Relaxed structures from a DFT study of CoI2 adsorbed on Co/Si-terminated CoSi(100)

They can include metastable forms and reference structures, such as a clean host or a free molecule. Learned potentials proposed many of the starting structures, and made any amorphous part.

A slab (Co49I2Si48), relaxed in rev-vdW-DF2 with the first 48 atoms held:
99
Lattice="12.4992 0 0 -3.1248 9.3744 0 0 0 22.5" pbc="T T F"
Co 0 2.219 6
Co 6.25 2.219 6
Co 3.125 5.344 6
Co 9.374 5.344 6
Co 0 8.469 6
Co 6.25 8.469 6
Si 0.983 0 6.055
Si 7.232 0 6.055
Si 4.107 3.125 6.055
Si 10.357 3.125 6.055
Si 0.983 6.25 6.055
Si 7.232 6.25 6.055
Si 4.687 0.58 6.874
Si 10.937 0.58 6.874
Co 2.468 1.562 6.929
Co 8.718 1.562 6.929
Si 1.562 3.704 6.874
Si 7.812 3.704 6.874
Co -0.657 4.687 6.929
Co 5.593 4.687 6.929
Si -1.562 6.829 6.874
Si 4.687 6.829 6.874
Co 2.468 7.812 6.929
Co 8.718 7.812 6.929
Co 4.687 2.468 8.21
Co 10.937 2.468 8.21
Co 1.562 5.593 8.21
Co 7.812 5.593 8.21
Co -1.562 8.718 8.21
Co 4.687 8.718 8.21
Si 0.58 1.562 8.264
Si 6.829 1.562 8.264
Si 3.704 4.687 8.264
Si 9.954 4.687 8.264
Si 0.58 7.812 8.264
Si 6.829 7.812 8.264
Co 5.344 0 9.139
Co 11.594 0 9.139
Si 3.125 0.983 9.084
Si 9.374 0.983 9.084
Co 2.219 3.125 9.139
Co 8.469 3.125 9.139
Si 0 4.107 9.084
Si 6.25 4.107 9.084
Co -0.906 6.25 9.139
Co 5.344 6.25 9.139
Si 3.125 7.232 9.084
Si 9.374 7.232 9.084
Co 0.008 2.228 10.431
Co 6.258 2.211 10.428
Co 3.15 5.344 10.413
Co 9.385 5.34 10.423
Co 0.02 8.462 10.433
Co 6.263 8.466 10.424
Si 0.987 0.009 10.487
Si 7.234 0.005 10.485
Si 4.111 3.117 10.487
Si 10.356 3.132 10.502
Si 0.996 6.237 10.467
Si 7.236 6.244 10.493
Si 4.695 0.56 11.349
Si 10.936 0.578 11.304
Co 2.479 1.542 11.32
Co 8.727 1.539 11.307
Si 1.567 3.693 11.296
Si 7.819 3.693 11.301
Co -0.656 4.699 11.343
Co 5.617 4.653 11.305
Si -1.566 6.82 11.311
Si 4.71 6.809 11.298
Co 2.497 7.792 11.321
Co 8.722 7.796 11.293
Co 4.71 2.483 12.605
Co 10.977 2.495 12.624
Co 1.627 5.592 12.577
Co 7.871 5.615 12.627
Co -1.555 8.712 12.598
Co 4.731 8.727 12.59
Si 0.622 7.714 12.701
Si 3.746 4.663 12.846
Si 6.851 7.805 12.842
Si 6.834 1.52 12.864
Si 0.601 1.552 12.851
Si 9.994 4.667 12.866
Co 2.189 3.116 13.418
Co 8.449 3.07 13.401
Co 5.358 6.183 13.4
Si 9.411 7.22 13.441
Co 8.444 9.332 13.419
Si 9.452 0.946 13.462
Si 3.145 1.044 13.538
Si 6.341 4.043 13.462
Si 0.084 4.085 13.482
Co -0.928 6.202 13.542
Si 3.257 7.146 13.464
Co 2.267 9.238 13.512
Co 0.109 8.529 14.66
I -1.195 6.809 16.015
I 2.034 9.334 16.055

A slab (Co49I2Si48), relaxed in rev-vdW-DF2 with the first 48 atoms held:
99
Lattice="12.4992 0 0 -3.1248 9.3744 0 0 0 22.5" pbc="T T F"
Co 0 2.219 6
Co 6.25 2.219 6
Co 3.125 5.344 6
Co 9.374 5.344 6
Co 0 8.469 6
Co 6.25 8.469 6
Si 0.983 0 6.055
Si 7.232 0 6.055
Si 4.107 3.125 6.055
Si 10.357 3.125 6.055
Si 0.983 6.25 6.055
Si 7.232 6.25 6.055
Si 4.687 0.58 6.874
Si 10.937 0.58 6.874
Co 2.468 1.562 6.929
Co 8.718 1.562 6.929
Si 1.562 3.704 6.874
Si 7.812 3.704 6.874
Co -0.657 4.687 6.929
Co 5.593 4.687 6.929
Si -1.562 6.829 6.874
Si 4.687 6.829 6.874
Co 2.468 7.812 6.929
Co 8.718 7.812 6.929
Co 4.687 2.468 8.21
Co 10.937 2.468 8.21
Co 1.562 5.593 8.21
Co 7.812 5.593 8.21
Co -1.562 8.718 8.21
Co 4.687 8.718 8.21
Si 0.58 1.562 8.264
Si 6.829 1.562 8.264
Si 3.704 4.687 8.264
Si 9.954 4.687 8.264
Si 0.58 7.812 8.264
Si 6.829 7.812 8.264
Co 5.344 0 9.139
Co 11.594 0 9.139
Si 3.125 0.983 9.084
Si 9.374 0.983 9.084
Co 2.219 3.125 9.139
Co 8.469 3.125 9.139
Si 0 4.107 9.084
Si 6.25 4.107 9.084
Co -0.906 6.25 9.139
Co 5.344 6.25 9.139
Si 3.125 7.232 9.084
Si 9.374 7.232 9.084
Co 0.016 2.213 10.43
Co 6.264 2.212 10.424
Co 3.141 5.339 10.423
Co 9.386 5.348 10.431
Co 0.027 8.473 10.421
Co 6.26 8.466 10.423
Si 4.108 3.119 10.498
Si 10.357 3.126 10.474
Si 0.991 6.25 10.483
Si 7.231 6.251 10.499
Si -2.13 9.372 10.492
Si 4.11 9.369 10.497
Si 4.701 0.56 11.305
Si 10.947 0.556 11.33
Co 8.734 1.534 11.311
Co 2.483 1.561 11.341
Si 1.585 3.704 11.315
Si 7.815 3.692 11.308
Co -0.647 4.676 11.281
Co 5.604 4.651 11.314
Si -1.548 6.825 11.293
Si 4.7 6.812 11.303
Co 2.499 7.778 11.31
Co 8.723 7.805 11.325
Co 4.729 2.457 12.61
Co 10.954 2.505 12.583
Co 1.597 5.609 12.599
Co 7.849 5.614 12.618
Co -1.495 8.715 12.598
Co 4.754 8.736 12.622
Si 0.55 1.576 12.741
Si 6.857 1.544 12.846
Si 9.978 4.668 12.838
Si 0.621 7.782 12.84
Si 3.72 4.637 12.882
Si 6.875 7.8 12.862
Co 8.459 3.069 13.418
Si 0.042 4.096 13.435
Co -0.916 6.195 13.412
Co 5.337 6.188 13.399
Si 9.485 7.155 13.447
Co 2.24 9.3 13.404
Si 3.253 0.88 13.529
Si 9.472 0.953 13.464
Co 2.163 3.074 13.516
Si 6.333 4.055 13.469
Si 3.233 7.169 13.46
Co 8.504 9.282 13.538
Co 1.368 0.995 14.701
I 9.075 9.008 16.029
I 2.207 2.892 16.1

A slab (Co49I2Si48), relaxed in rev-vdW-DF2 with the first 48 atoms held:
99
Lattice="12.4992 0 0 -3.1248 9.3744 0 0 0 22.5" pbc="T T F"
Co 0 2.219 6
Co 6.25 2.219 6
Co 3.125 5.344 6
Co 9.374 5.344 6
Co 0 8.469 6
Co 6.25 8.469 6
Si 0.983 0 6.055
Si 7.232 0 6.055
Si 4.107 3.125 6.055
Si 10.357 3.125 6.055
Si 0.983 6.25 6.055
Si 7.232 6.25 6.055
Si 4.687 0.58 6.874
Si 10.937 0.58 6.874
Co 2.468 1.562 6.929
Co 8.718 1.562 6.929
Si 1.562 3.704 6.874
Si 7.812 3.704 6.874
Co -0.657 4.687 6.929
Co 5.593 4.687 6.929
Si -1.562 6.829 6.874
Si 4.687 6.829 6.874
Co 2.468 7.812 6.929
Co 8.718 7.812 6.929
Co 4.687 2.468 8.21
Co 10.937 2.468 8.21
Co 1.562 5.593 8.21
Co 7.812 5.593 8.21
Co -1.562 8.718 8.21
Co 4.687 8.718 8.21
Si 0.58 1.562 8.264
Si 6.829 1.562 8.264
Si 3.704 4.687 8.264
Si 9.954 4.687 8.264
Si 0.58 7.812 8.264
Si 6.829 7.812 8.264
Co 5.344 0 9.139
Co 11.594 0 9.139
Si 3.125 0.983 9.084
Si 9.374 0.983 9.084
Co 2.219 3.125 9.139
Co 8.469 3.125 9.139
Si 0 4.107 9.084
Si 6.25 4.107 9.084
Co -0.906 6.25 9.139
Co 5.344 6.25 9.139
Si 3.125 7.232 9.084
Si 9.374 7.232 9.084
Co 0.019 2.23 10.421
Co 6.258 2.217 10.427
Co 3.139 5.342 10.427
Co 9.412 5.347 10.419
Co 0.012 8.457 10.431
Co 6.254 8.467 10.424
Si 4.109 3.123 10.499
Si 10.367 3.127 10.481
Si 0.986 6.251 10.5
Si 7.238 6.26 10.467
Si -2.138 9.371 10.482
Si 4.102 9.37 10.492
Si 4.692 0.553 11.31
Si 10.931 0.587 11.282
Co 2.483 1.528 11.306
Co 8.726 1.546 11.301
Si 1.587 3.694 11.303
Si 7.825 3.683 11.278
Co -0.631 4.679 11.341
Co 5.598 4.679 11.322
Si 4.703 6.812 11.333
Co 2.483 7.774 11.327
Co 8.728 7.801 11.301
Si -1.552 6.809 11.357
Co 7.834 5.564 12.534
Co 4.724 2.467 12.615
Co 10.983 2.487 12.598
Co 1.625 5.605 12.623
Co -1.53 8.738 12.6
Co 4.716 8.742 12.608
Si 9.992 4.625 12.78
Si 6.83 7.826 12.782
Si 0.617 1.549 12.852
Si 6.863 1.529 12.859
Si 3.754 4.679 12.882
Si 0.578 7.754 12.887
Co 11.54 0.016 13.39
Co 2.239 3.062 13.396
Co 8.44 3.102 13.419
Si 6.327 4.007 13.431
Co 2.202 9.3 13.419
Si 3.212 0.914 13.467
Si 9.435 0.975 13.472
Si 0.135 4.024 13.477
Co 5.422 6.145 13.509
Si 3.246 7.187 13.493
Si 9.394 7.35 13.495
Co -0.895 6.095 13.565
Co 9.238 5.567 14.687
I 6.916 5.884 15.775
I -1.28 6.104 16.104
